Relaxed crystal structures

Li3Ni4FeO8 (P-1), relaxed in r2SCAN+U:
{"group": "P-1", "cell": {"a": 5.801, "b": 5.809, "c": 5.843, "alpha": 90.5, "beta": 119.56, "gamma": 119.56}, "sites": [["Li", "1a", 0, 0, 0], ["Li", "1c", 0, 0.5, 0], ["Li", "1d", 0.5, 0, 0], ["Ni", "1e", 0.5, 0.5, 0], ["Ni", "1f", 0.5, 0, 0.5], ["Ni", "1g", 0, 0.5, 0.5], ["Ni", "1h", 0.5, 0.5, 0.5], ["Fe", "1b", 0, 0, 0.5], ["O", "2i", 0.0007, 0.7345, 0.272], ["O", "2i", 0.0353, 0.2781, 0.2864], ["O", "2i", 0.4823, 0.2342, 0.7481], ["O", "2i", 0.4895, 0.2637, 0.263]]}

Na4Ni3FeO8 (R-3m), relaxed in r2SCAN+U:
{"group": "R-3m", "cell": {"a": 5.942, "c": 15.83}, "sites": [["Fe", "3a", 0, 0, 0], ["Ni", "9e", 0.5, 0, 0], ["Na", "3b", 0, 0, 0.5], ["Na", "9d", 0.5, 0, 0.5], ["O", "6c", 0, 0, 0.2701], ["O", "18h", 0.5008, 0.4992, 0.2667]]}

Na4Co3FeO8 (R-3m), relaxed in r2SCAN+U:
{"group": "R-3m", "cell": {"a": 5.788, "c": 15.558}, "sites": [["Fe", "3a", 0, 0, 0], ["Co", "9e", 0.5, 0, 0], ["Na", "3b", 0, 0, 0.5], ["Na", "9d", 0.5, 0, 0.5], ["O", "6c", 0, 0, 0.2693], ["O", "18h", 0.4988, 0.5012, 0.2694]]}

K4Co3FeO8 (P4mm), relaxed in r2SCAN+U:
{"group": "P4mm", "cell": {"a": 5.378, "c": 7.976}, "sites": [["Fe", "1a", 0, 0, 0.091], ["Co", "1b", 0.5, 0.5, 0.0958], ["Co", "2c", 0.5, 0, 0.9119], ["O", "4d", 0.2511, 0.2511, 0.0033], ["O", "1a", 0, 0, 0.3158], ["O", "1b", 0.5, 0.5, 0.313], ["O", "2c", 0.5, 0, 0.695], ["K", "2c", 0.5, 0, 0.3499], ["K", "1a", 0, 0, 0.6529], ["K", "1b", 0.5, 0.5, 0.6593]]}

Cs4Co3FeO8 (Cm), relaxed in r2SCAN+U:
{"group": "Cm", "cell": {"a": 12.345, "b": 6.047, "c": 8.32, "beta": 90.69}, "sites": [["Fe", "2a", 0.054, 0, 0.138], ["Co", "2a", 0.9566, 0, 0.85], ["Co", "2a", 0.4642, 0, 0.639], ["Co", "2a", 0.5595, 0, 0.3529], ["O", "2a", 0.1062, 0, 0.9277], ["O", "2a", 0.9082, 0, 0.071], ["O", "2a", 0.4111, 0, 0.428], ["O", "2a", 0.6085, 0, 0.5749], ["O", "4b", 0.0969, 0.249, 0.2533], ["O", "4b", 0.9197, 0.2561, 0.7553], ["Cs", "2a", 0.3457, 0, 0.0717], ["Cs", "2a", 0.6725, 0, 0.9298], ["Cs", "2a", 0.1747, 0, 0.5761], ["Cs", "2a", 0.8432, 0, 0.4284]]}

K4Ni3FeO8 (P2), relaxed in r2SCAN+U:
{"group": "P2", "cell": {"a": 5.401, "b": 7.904, "c": 5.402, "beta": 93.6}, "sites": [["K", "1a", 0, 0, 0], ["K", "1b", 0, 0.3128, 0.5], ["K", "1c", 0.5, 0.3112, 0], ["K", "1d", 0.5, 0.0014, 0.5], ["Ni", "1a", 0, 0.5768, 0], ["Ni", "1b", 0, 0.7422, 0.5], ["Ni", "1c", 0.5, 0.7422, 0], ["Fe", "1d", 0.5, 0.5695, 0.5], ["O", "1a", 0, 0.3504, 0], ["O", "1b", 0, 0.9681, 0.5], ["O", "1c", 0.5, 0.9672, 0], ["O", "1d", 0.5, 0.3436, 0.5], ["O", "2e", 0.2309, 0.6695, 0.2565], ["O", "2e", 0.2709, 0.6467, 0.7563]]}

Cs4Ni3FeO8 (Cm), relaxed in r2SCAN+U:
{"group": "Cm", "cell": {"a": 12.4, "b": 5.987, "c": 8.235, "beta": 90.37}, "sites": [["Fe", "2a", 0.051, 0, 0.139], ["Ni", "2a", 0.9564, 0, 0.8533], ["Ni", "2a", 0.4571, 0, 0.6422], ["Ni", "2a", 0.5531, 0, 0.3586], ["O", "2a", 0.102, 0, 0.9237], ["O", "2a", 0.9054, 0, 0.0693], ["O", "2a", 0.4081, 0, 0.4266], ["O", "2a", 0.6014, 0, 0.5759], ["O", "4b", 0.0955, 0.251, 0.2503], ["O", "4b", 0.9116, 0.2504, 0.7483], ["Cs", "2a", 0.342, 0, 0.0698], ["Cs", "2a", 0.671, 0, 0.927], ["Cs", "2a", 0.1705, 0, 0.5709], ["Cs", "2a", 0.8375, 0, 0.4293]]}

Rb4Co3FeO8 (P4mm), relaxed in r2SCAN+U:
{"group": "P4mm", "cell": {"a": 5.477, "c": 8.298}, "sites": [["Fe", "1a", 0, 0, 0.08], ["Co", "1b", 0.5, 0.5, 0.0841], ["Co", "2c", 0.5, 0, 0.9159], ["O", "4d", 0.2508, 0.2508, -0.0004], ["O", "1a", 0, 0, 0.2959], ["O", "1b", 0.5, 0.5, 0.2926], ["O", "2c", 0.5, 0, 0.7075], ["Rb", "2c", 0.5, 0, 0.3453], ["Rb", "1a", 0, 0, 0.6499], ["Rb", "1b", 0.5, 0.5, 0.6562]]}

K4Co3FeO8 (P-4), relaxed in r2SCAN+U:
{"group": "P-4", "cell": {"a": 5.759, "c": 7.239}, "sites": [["Fe", "1a", 0, 0, 0], ["Co", "1d", 0.5, 0.5, 0.5], ["Co", "2g", 0, 0.5, 0.2526], ["K", "1b", 0, 0, 0.5], ["K", "1c", 0.5, 0.5, 0], ["K", "2g", 0, 0.5, 0.7397], ["O", "4h", 0.1281, 0.2441, 0.1356], ["O", "4h", 0.6286, 0.7494, 0.6238]]}

K4Co3FeO8 (P1), relaxed in r2SCAN+U:
{"group": "P1", "cell": {"a": 5.574, "b": 8.08, "c": 5.467, "alpha": 89.63, "beta": 90.52, "gamma": 90.15}, "sites": [["Fe", "1a", 0.04, 0.125, 0], ["Co", "1a", 1.0087, 0.8732, 0.5015], ["Co", "1a", 0.534, 0.3689, 0.0033], ["Co", "1a", 0.5053, 0.6247, 0.5036], ["K", "1a", 0.5658, 0.1218, 0.4968], ["K", "1a", 0.4759, 0.8656, 0.9992], ["K", "1a", 1.0632, 0.3799, 0.5043], ["K", "1a", -0.0304, 0.6238, 1.0049], ["O", "1a", 0.0563, 0.0722, 0.332], ["O", "1a", 0.9668, 0.9337, 0.8229], ["O", "1a", 0.5674, 0.4336, 0.3208], ["O", "1a", 0.4477, 0.5556, 0.8159], ["O", "1a", 0.3488, 0.1924, 0.9114], ["O", "1a", 0.7055, 0.7889, 0.4101], ["O", "1a", 0.8452, 0.3033, 0.9218], ["O", "1a", 0.2057, 0.7099, 0.4024]]}
